Relaxed structures from a DFT study of an ordered monolayer of the phosphonic acid C8H19O3P (R-PO(OH)2 → RPO3* + H2, R = octyl) on bare Cu(100)

They can include metastable forms, forms that only their symmetry keeps from distorting, and reference structures, such as a clean host or a free molecule. Many lattices were held, and may come from another functional. Learned potentials proposed many of the starting structures, and made any amorphous part.

A slab (16 C, 24 Cu, 34 H, 6 O and 2 P atoms), relaxed in rev-vdW-DF2 with the first 12 atoms held:
82
Lattice="5.035 0 0 0 7.5525 0 0 0 36" pbc="T T F"
Cu 1.259 1.259 1
Cu 3.776 1.259 1
Cu 1.259 3.776 1
Cu 3.776 3.776 1
Cu 1.259 6.294 1
Cu 3.776 6.294 1
Cu 0 0 2.78
Cu 2.518 0 2.78
Cu 0 2.518 2.78
Cu 2.518 2.518 2.78
Cu 0 5.035 2.78
Cu 2.518 5.035 2.78
Cu 1.256 1.263 4.57
Cu 3.771 1.271 4.568
Cu 3.763 6.254 4.639
Cu 1.264 3.797 4.659
Cu 3.773 3.815 4.672
Cu 1.279 6.248 4.654
Cu 5.009 0.022 6.308
Cu 2.513 0.098 6.359
Cu 0.043 2.429 6.402
Cu 2.455 2.566 6.395
Cu 0.047 5.008 6.557
Cu 2.565 5.069 6.765
O 3.575 1.849 7.855
O 4.932 6.5 7.915
O 2.375 6.694 8.011
O 0.272 3.617 8.058
O 2.873 4.19 8.527
P 3.96 3.131 8.706
P 1.078 7.05 8.821
O 0.981 0.963 9.094
H 1.273 5.057 10.127
C 1.036 6.109 10.357
H 4.861 1.901 10.479
C 4.188 2.771 10.452
H 3.956 5.686 10.554
H 2.308 1.731 10.743
H 4.747 3.629 10.862
H 1.861 6.513 10.97
H 4.396 7.321 11.04
C 4.728 6.267 11.089
C 2.893 2.532 11.23
H 2.258 3.436 11.189
H 0.259 4.837 12.626
C 4.82 5.837 12.558
H 3.808 1.268 12.734
C 3.18 2.178 12.689
H 2.813 5.063 12.801
H 1.313 1.144 13.051
H 0.474 6.522 13.089
H 3.785 2.978 13.158
H 2.97 6.779 13.182
C 3.478 5.801 13.288
H 1.267 2.87 13.415
C 1.905 1.967 13.501
C 3.615 5.463 14.774
H 4.177 4.513 14.883
C 2.161 1.673 14.978
H 1.661 4.566 15.03
H 2.772 0.756 15.074
H 4.239 6.234 15.267
H 0.258 0.711 15.354
H 2.775 2.486 15.411
H 1.714 6.289 15.398
C 2.282 5.346 15.511
H 0.268 2.442 15.683
C 0.876 1.522 15.79
C 2.441 5.027 16.998
H 3.006 4.081 17.106
C 1.114 1.237 17.273
H 0.472 4.136 17.29
H 1.704 0.309 17.374
H 3.069 5.803 17.474
H 4.2 0.33 17.647
H 1.74 2.039 17.704
C 1.109 4.916 17.736
H 0.548 5.863 17.684
H 4.278 2.06 18.035
C 4.849 1.117 18.067
H 1.249 4.668 18.801
H 5.034 0.872 19.125

A slab (16 C, 24 Cu, 34 H, 6 O and 2 P atoms), relaxed in rev-vdW-DF2 with the first 12 atoms held:
82
Lattice="5.035 0 0 0 7.5525 0 0 0 36" pbc="T T F"
Cu 1.259 1.259 1
Cu 3.776 1.259 1
Cu 1.259 3.776 1
Cu 3.776 3.776 1
Cu 1.259 6.294 1
Cu 3.776 6.294 1
Cu 0 0 2.78
Cu 2.518 0 2.78
Cu 0 2.518 2.78
Cu 2.518 2.518 2.78
Cu 0 5.035 2.78
Cu 2.518 5.035 2.78
Cu 1.26 1.224 4.616
Cu 1.266 3.8 4.57
Cu 3.783 3.785 4.566
Cu 3.767 1.199 4.651
Cu 1.239 6.331 4.694
Cu 3.777 6.315 4.662
Cu 0.084 2.409 6.326
Cu 2.468 2.597 6.33
Cu 0.036 4.914 6.406
Cu 2.554 5.047 6.405
Cu 2.356 0.131 6.638
Cu 4.865 7.492 6.737
O 3.958 3.345 7.639
O 0.059 5.932 8.05
O 2.524 6.228 7.972
O 2.228 1.661 8.212
O 4.672 1.037 8.385
P 3.637 2.139 8.655
P 1.354 5.704 8.916
O 1.531 4.283 9.34
H 1.067 0.274 9.969
H 3.738 3.888 10.168
C 3.82 2.801 10.319
C 1.296 6.814 10.335
H 4.865 2.589 10.599
H 2.32 6.823 10.75
H 1.807 2.382 10.965
H 4.314 6.347 10.969
C 2.823 2.356 11.389
C 0.297 6.347 11.4
H 3.023 1.316 11.704
H 0.515 5.299 11.678
H 2.655 4.322 12.248
H 0.102 0.723 12.364
C 2.892 3.297 12.594
C 0.342 7.232 12.645
H 3.932 3.338 12.975
H 1.381 7.26 13.027
H 0.913 2.88 13.361
H 3.405 6.747 13.405
C 1.954 2.913 13.736
C 4.449 6.781 13.772
H 2.183 1.885 14.077
H 4.698 5.741 14.062
H 1.779 4.896 14.59
H 4.271 1.172 14.708
C 2.039 3.872 14.924
C 4.536 0.137 14.999
H 0.555 0.187 15.336
H 3.091 3.932 15.267
H 0.096 3.432 15.774
H 2.601 7.205 15.847
C 1.152 3.476 16.103
C 3.659 7.25 16.171
H 1.406 2.449 16.428
H 3.925 6.215 16.462
H 0.977 5.447 16.974
H 3.476 1.641 17.099
C 1.274 4.43 17.292
C 3.781 0.617 17.386
H 2.338 4.509 17.584
H 4.845 0.695 17.675
H 4.411 3.919 18.243
H 1.89 0.067 18.327
C 0.445 4.002 18.502
C 2.958 0.149 18.586
H 0.768 3.016 18.876
H 3.289 6.707 18.929
H 0.533 4.723 19.33
H 3.046 0.846 19.434

A slab (16 C, 24 Cu, 34 H, 6 O and 2 P atoms), relaxed in rev-vdW-DF2 with the first 12 atoms held:
82
Lattice="5.035 0 0 0 7.5525 0 0 0 36" pbc="T T F"
Cu 1.259 1.259 1
Cu 3.776 1.259 1
Cu 1.259 3.776 1
Cu 3.776 3.776 1
Cu 1.259 6.294 1
Cu 3.776 6.294 1
Cu 0 0 2.78
Cu 2.518 0 2.78
Cu 0 2.518 2.78
Cu 2.518 2.518 2.78
Cu 0 5.035 2.78
Cu 2.518 5.035 2.78
Cu 1.225 1.31 4.606
Cu 3.789 1.29 4.571
Cu 3.838 3.803 4.648
Cu 1.26 6.232 4.63
Cu 3.73 6.231 4.612
Cu 1.282 3.789 4.683
Cu 4.966 7.486 6.238
Cu 2.497 0.157 6.298
Cu 2.586 2.633 6.328
Cu 0.04 4.907 6.567
Cu 2.54 5.195 6.76
Cu 0.264 2.177 6.978
O 4.974 6.448 7.904
O 3.266 2.09 8.038
O 2.393 6.979 8.043
O 0.067 3.766 8.242
O 2.683 4.5 8.601
P 1.017 7.239 8.726
O 0.67 1.167 8.76
P 3.697 3.381 8.811
H 1.454 5.533 10.272
C 1.076 6.562 10.391
H 1.912 2.001 10.645
H 4.489 2.107 10.609
C 3.837 2.993 10.562
H 4.033 5.986 10.561
H 1.843 7.138 10.941
H 4.378 3.823 11.046
C 4.768 6.584 11.128
H 4.363 0.06 11.151
C 2.48 2.745 11.23
H 1.879 3.672 11.191
H 0.393 5.073 12.531
C 4.916 6.055 12.558
H 3.197 1.341 12.709
C 2.626 2.289 12.681
H 0.662 1.388 12.814
H 2.927 5.224 12.765
H 0.56 6.72 13.126
H 3.238 3.018 13.245
C 3.599 5.908 13.317
H 3.074 6.882 13.344
C 1.287 2.097 13.391
H 0.731 3.054 13.386
H 4.341 4.434 14.712
C 3.797 5.397 14.745
H 1.963 0.628 14.822
C 1.434 1.6 14.828
H 4.47 0.781 14.994
H 1.828 4.524 14.978
H 4.46 6.092 15.294
H 2.09 2.289 15.391
C 2.498 5.213 15.527
C 0.107 1.446 15.57
H 4.627 2.425 15.608
H 1.956 6.176 15.573
H 3.244 3.713 16.884
C 2.722 4.685 16.945
H 0.762 7.462 16.934
C 0.27 0.898 16.989
H 3.265 0.151 17.189
H 0.713 3.877 17.213
H 3.411 5.361 17.482
H 0.964 1.545 17.554
C 3.986 0.769 17.748
C 1.43 4.523 17.744
H 3.519 1.754 17.906
H 0.937 5.495 17.908
H 4.13 0.306 18.738
H 1.618 4.076 18.734

A slab (16 C, 28 Cu, 34 H, 6 O and 2 P atoms), relaxed in rev-vdW-DF2 with the first 14 atoms held:
86
Lattice="-7.5525 2.5175 0 -2.5175 -5.035 0 0 0 36" pbc="T T F"
Cu -3.776 -3.776 1
Cu -8.811 -1.259 1
Cu -6.294 -1.259 1
Cu -3.776 -1.259 1
Cu -1.259 -1.259 1
Cu -6.294 1.259 1
Cu -3.776 1.259 1
Cu -7.553 -2.517 2.78
Cu -5.035 -2.518 2.78
Cu -2.518 -2.518 2.78
Cu -7.553 0 2.78
Cu -5.035 0 2.78
Cu -2.518 0 2.78
Cu 0 0 2.78
Cu -8.831 -1.251 4.648
Cu -6.297 -1.264 4.601
Cu -3.755 -1.27 4.643
Cu -1.27 -1.256 4.648
Cu -6.306 1.271 4.609
Cu -3.761 1.252 4.612
Cu -3.766 -3.782 4.65
Cu -7.482 -2.562 6.417
Cu -5.052 -2.516 6.43
Cu -7.528 -0.009 6.417
Cu -5.091 0.036 6.371
Cu -2.506 0.047 6.466
Cu -7.559 2.464 6.462
Cu -2.538 -2.515 6.579
O -8.625 -0.154 8.016
O -4.038 -2.383 8.088
O -9.838 -2.375 8.339
O -7.27 -2.292 8.335
O -5.299 -0.159 8.277
O -2.734 -0.211 8.337
P -8.576 -1.569 8.722
P -4.043 -0.939 8.723
H -0.908 -1.609 10.425
C -8.63 -1.253 10.499
C -4.083 -1.107 10.518
H -6.924 0.09 10.663
H -2.148 -3.796 10.773
H -3.36 -1.89 10.803
H -5.09 -1.474 10.785
H -4.414 1.015 10.798
H -2.728 0.524 10.928
H -8.159 -2.121 10.993
C -7.989 0.063 10.958
C -3.756 0.225 11.206
H -0.673 -0.137 12.531
C -8.14 0.22 12.473
H -1.653 -2.441 12.746
C -3.895 0.168 12.727
H -6.602 1.719 12.776
H -6.62 -2.726 12.952
H -7.594 -0.598 12.984
H -4.939 -0.089 12.997
C -7.668 1.562 13.029
H -4.966 -3.314 13.144
H -3.266 -0.65 13.13
C -6.02 -3.548 13.393
C -7.853 1.67 14.543
H -2.969 -3.726 14.635
H -1.362 -1.038 14.797
C -6.2 -3.539 14.91
H -8.883 -1.826 14.874
H -7.278 0.86 15.037
C -2.392 -4.535 15.125
H -6.383 -1.392 15.098
H -4.74 1.276 15.156
H -4.736 -1.993 15.302
H -3.09 0.674 15.356
C -5.793 -2.212 15.552
C -2.578 -4.443 16.64
H -2.75 -2.27 16.753
H -3.636 -4.648 16.889
H -8.654 -0.361 17.011
C -5.973 -2.178 17.07
H -7.028 2.308 17.128
C -2.166 -3.086 17.21
H -7.029 -2.398 17.316
H -6.159 -0.013 17.261
H -5.379 -2.993 17.526
H -4.504 -0.616 17.487
C -5.566 -0.84 17.685
H -2.319 -3.037 18.3
H -5.713 -0.83 18.776

A slab (16 C, 28 Cu, 34 H, 6 O and 2 P atoms), relaxed in rev-vdW-DF2 with the first 14 atoms held:
86
Lattice="-7.5525 2.5175 0 -2.5175 -5.035 0 0 0 36" pbc="T T F"
Cu -3.776 -3.776 1
Cu -8.811 -1.259 1
Cu -6.294 -1.259 1
Cu -3.776 -1.259 1
Cu -1.259 -1.259 1
Cu -6.294 1.259 1
Cu -3.776 1.259 1
Cu -7.553 -2.517 2.78
Cu -5.035 -2.518 2.78
Cu -2.518 -2.518 2.78
Cu -7.553 0 2.78
Cu -5.035 0 2.78
Cu -2.518 0 2.78
Cu 0 0 2.78
Cu -3.761 -3.786 4.634
Cu -8.827 -1.237 4.619
Cu -6.286 -1.227 4.638
Cu -3.762 -1.228 4.615
Cu -6.308 1.208 4.626
Cu -3.78 1.234 4.615
Cu -1.258 -1.259 4.659
Cu -7.621 -2.558 6.276
Cu -4.961 -2.497 6.315
Cu -2.519 -5.015 6.45
Cu -2.511 -2.567 6.478
Cu -2.543 0.091 6.502
Cu -7.535 -0.091 6.559
Cu -5.056 -0.021 6.7
O -2.37 -1.285 7.923
O -3.963 1.125 7.983
O -7.401 1.279 8.011
O -7.708 -1.695 8.129
O -5.168 -1.703 8.124
P -6.442 -2.467 8.609
P -1.148 -0.927 8.889
O -3.685 -4.539 9.352
H -9.082 -0.591 9.755
C -1.297 -2.136 10.219
C -6.387 -2.642 10.393
H -5.19 0.682 10.484
H -5.458 -3.21 10.589
H -3.331 -1.525 10.65
H -8.535 -2.796 10.677
H -7.872 0.301 10.726
H -6.273 -1.631 10.824
C -5.106 1.679 10.957
C -2.399 -1.735 11.209
H -3.043 -3.728 11.705
H -2.116 -0.794 11.718
C -2.66 -2.836 12.238
C -5.037 1.533 12.479
H -6.442 -0.106 12.639
H -1.702 -3.135 12.709
H -4.149 0.931 12.754
H -7.178 1.5 12.777
H -7.403 -2.502 12.933
H -4.587 -2.066 12.871
C -6.295 0.902 13.075
C -3.642 -2.417 13.333
H -4.394 -4.394 13.779
H -3.23 -1.545 13.881
C -3.947 -3.538 14.325
C -6.259 0.783 14.599
H -7.707 -0.818 14.748
H -2.997 -3.915 14.753
H -5.391 0.166 14.9
H -8.406 0.802 14.877
H -5.828 -2.733 15.036
H -6.09 1.787 15.036
C -7.539 0.186 15.186
C -4.881 -3.12 15.46
H -3.136 -0.057 15.881
H -4.428 -2.274 16.015
C -2.673 0.781 16.438
C -7.517 0.07 16.711
H -1.724 0.387 16.847
H -8.995 -1.528 16.873
H -2.125 -2.41 17.018
H -6.656 -0.553 17.016
H -7.342 1.07 17.15
H -7.071 -3.449 17.197
C -8.809 -0.519 17.279
C -6.109 -3.826 17.581
H -5.648 -3.018 18.175
H -3.809 0.373 18.265
H -8.771 -0.604 18.377

A slab (16 C, 28 Cu, 34 H, 6 O and 2 P atoms), relaxed in rev-vdW-DF2 with the first 14 atoms held:
86
Lattice="-7.5525 2.5175 0 -2.5175 -5.035 0 0 0 36" pbc="T T F"
Cu -3.776 -3.776 1
Cu -8.811 -1.259 1
Cu -6.294 -1.259 1
Cu -3.776 -1.259 1
Cu -1.259 -1.259 1
Cu -6.294 1.259 1
Cu -3.776 1.259 1
Cu -7.553 -2.517 2.78
Cu -5.035 -2.518 2.78
Cu -2.518 -2.518 2.78
Cu -7.553 0 2.78
Cu -5.035 0 2.78
Cu -2.518 0 2.78
Cu 0 0 2.78
Cu -3.807 -3.827 4.621
Cu -8.816 -1.271 4.588
Cu -6.271 -1.224 4.633
Cu -1.259 -1.247 4.617
Cu -6.289 1.29 4.628
Cu -3.77 -1.247 4.656
Cu -3.772 1.245 4.657
Cu -2.544 -2.708 6.303
Cu -5.021 -2.519 6.448
Cu -7.657 -2.423 6.377
Cu -7.53 0.116 6.366
Cu -5.012 0.015 6.491
Cu -2.331 -0.102 6.565
Cu -9.922 -2.518 7.394
O -6.453 -2.271 7.927
O -2.72 -1.752 8.013
O -7.741 0.635 8.235
O -4.754 -4.053 8.287
O -4.756 0.374 8.372
P -6.189 -3.623 8.706
P -1.552 -2.386 8.837
O -9.235 -1.399 8.865
H -8.351 -2.712 10.442
H -1.27 -0.678 10.44
C -6.249 -3.25 10.474
C -1.57 -1.74 10.518
H -5.817 -2.239 10.578
H -3.685 -1.333 10.657
H -5.568 -3.949 10.992
H -5.516 0.689 11.034
C -7.663 -3.304 11.07
H -8.318 0.25 11.065
H -3.23 -2.951 11.206
C -2.917 -1.89 11.225
C -7.688 -2.776 12.505
H -9.784 -2.229 12.539
H -7.317 -1.731 12.512
C -2.861 -1.391 12.67
H -2.475 -0.352 12.686
H -4.947 -0.839 12.805
H -6.976 -3.35 13.132
C -9.072 -2.815 13.154
H -2.122 -1.992 13.237
H -6.937 1.179 13.151
H -4.598 -2.476 13.373
C -4.212 -1.437 13.379
C -9.067 -2.28 14.588
H -8.681 -1.241 14.586
H -3.604 -4.233 14.679
C -4.157 -0.924 14.818
H -3.758 0.109 14.823
H -6.237 -0.341 14.94
H -8.345 -2.865 15.19
C -2.88 -4.826 15.273
H -0.753 -0.828 15.275
H -3.432 -1.53 15.396
H -5.914 -1.98 15.509
C -5.513 -0.947 15.52
C -2.846 -4.293 16.707
H -2.454 -3.259 16.699
H -4.95 -3.726 16.83
C -5.469 -0.439 16.961
H -5.086 0.6 16.969
H -7.578 0.102 17.096
H -9.674 -2.368 17.296
C -4.211 -4.322 17.392
H -4.736 -1.036 17.536
H -2.084 -0.317 17.456
C -6.832 -0.495 17.648
H -7.209 -1.53 17.693
H -4.162 -3.918 18.415
H -6.789 -0.108 18.678

A slab (8 C, 16 Cu, 17 H, 3 O and 1 P atoms), relaxed in rev-vdW-DF2 with the first 8 atoms held:
45
Lattice="2.5175 5.035 0 -5.035 0 0 0 0 36" pbc="T T F"
Cu -3.776 1.259 1
Cu -1.259 1.259 1
Cu -1.259 3.776 1
Cu 1.259 3.776 1
Cu -2.518 0 2.78
Cu 0 0 2.78
Cu -2.518 2.518 2.78
Cu 0 2.518 2.78
Cu -3.758 1.26 4.632
Cu -1.268 1.26 4.625
Cu -1.263 3.78 4.637
Cu 1.256 3.771 4.638
Cu 0.011 2.533 6.434
Cu -2.511 5.022 6.431
Cu -2.541 2.577 6.472
Cu -0.03 4.979 6.46
O -0.051 1.258 7.954
O -2.199 2.56 8.391
O 0.3 5.008 8.369
P -1.44 1.258 8.732
H 0.775 2.445 10.191
C -0.989 1.212 10.471
H -0.484 0.239 10.608
H -0.612 3.323 10.838
C -0.068 2.362 10.902
H -1.918 1.184 11.068
H -2.786 3.339 12.088
C 0.464 2.137 12.319
H -4.047 1.16 12.354
C 1.413 3.23 12.807
H 0.886 4.205 12.808
H -0.384 2.044 13.026
H -1.276 4.162 14.008
H -2.532 1.98 14.195
C -3.063 2.953 14.202
C -2.119 4.04 14.716
H 2.387 5.014 14.723
H 1.133 2.83 14.914
H 0.232 4.978 15.941
H -1.04 2.783 16.106
C -1.568 3.756 16.114
C -0.63 4.852 16.617
H -3.668 0.788 16.669
H -2.412 3.636 16.819
H -0.238 4.627 17.622

A slab (8 C, 16 Cu, 17 H, 3 O and 1 P atoms), relaxed in rev-vdW-DF2 with the first 8 atoms held:
45
Lattice="5.035 0 0 0 5.035 0 0 0 36" pbc="T T F"
Cu 1.259 1.259 1
Cu 3.776 1.259 1
Cu 1.259 3.776 1
Cu 3.776 3.776 1
Cu 0 0 2.78
Cu 2.518 0 2.78
Cu 0 2.518 2.78
Cu 2.518 2.518 2.78
Cu 1.254 1.238 4.622
Cu 3.779 1.257 4.638
Cu 1.259 3.792 4.622
Cu 3.779 3.779 4.628
Cu 0.004 2.492 6.432
Cu 2.6 2.524 6.402
Cu 2.498 0.044 6.475
Cu 4.953 0.015 6.478
O 1.361 2.515 7.905
O 4.862 4.47 8.344
O 2.342 4.841 8.4
P 1.197 3.881 8.718
H 2.92 2.04 10.024
C 1.227 3.337 10.432
H 0.412 2.596 10.507
C 2.565 2.702 10.836
H 3.321 3.499 10.958
H 0.962 4.186 11.085
H 4.201 0.699 11.754
H 1.693 1.073 11.943
C 2.43 1.879 12.117
C 3.744 1.262 12.593
H 4.458 2.067 12.851
H 2.004 2.504 12.927
H 0.356 4.239 13.518
H 2.884 4.54 13.516
C 3.565 0.332 13.794
C 4.874 4.79 14.328
H 0.518 0.582 14.611
H 3.053 0.882 14.609
H 4.017 3.025 15.237
H 1.507 2.744 15.293
C 4.682 3.859 15.527
C 0.963 3.306 16.07
H 4.151 4.407 16.327
H 1.625 4.12 16.409
H 0.801 2.626 16.922

A slab (8 C, 16 Cu, 17 H, 3 O and 1 P atoms), relaxed in rev-vdW-DF2 with the first 8 atoms held:
45
Lattice="2.5175 5.035 0 -5.035 0 0 0 0 36" pbc="T T F"
Cu -3.776 1.259 1
Cu -1.259 1.259 1
Cu -1.259 3.776 1
Cu 1.259 3.776 1
Cu -2.518 0 2.78
Cu 0 0 2.78
Cu -2.518 2.518 2.78
Cu 0 2.518 2.78
Cu -3.793 1.26 4.635
Cu -1.25 1.26 4.628
Cu -1.253 3.78 4.64
Cu 1.262 3.77 4.641
Cu -2.525 2.531 6.441
Cu -0.008 5.022 6.439
Cu 0.027 2.579 6.476
Cu -2.489 4.977 6.458
O -2.465 1.259 7.963
O -0.31 2.553 8.394
O 2.216 5.001 8.366
P -1.072 1.253 8.736
H -3.272 2.441 10.213
C -1.507 1.205 10.48
H -2.008 0.23 10.623
C -2.426 2.354 10.919
H -1.881 3.314 10.857
H -0.571 1.181 11.066
H 0.3 3.329 12.123
C -2.95 2.123 12.338
H -3.475 1.147 12.372
C 1.14 3.215 12.837
H 1.668 4.189 12.84
H -2.098 2.027 13.04
H -1.197 4.142 14.051
H 0.056 1.956 14.222
C 0.588 2.929 14.233
C -0.353 4.013 14.757
H 0.178 4.986 14.77
H -3.605 2.801 14.94
H 2.34 4.952 15.994
H -1.433 2.748 16.138
C -0.901 3.718 16.154
H -3.828 0.746 16.738
C -1.835 4.813 16.67
H -0.055 3.588 16.855
H -2.229 4.574 17.67
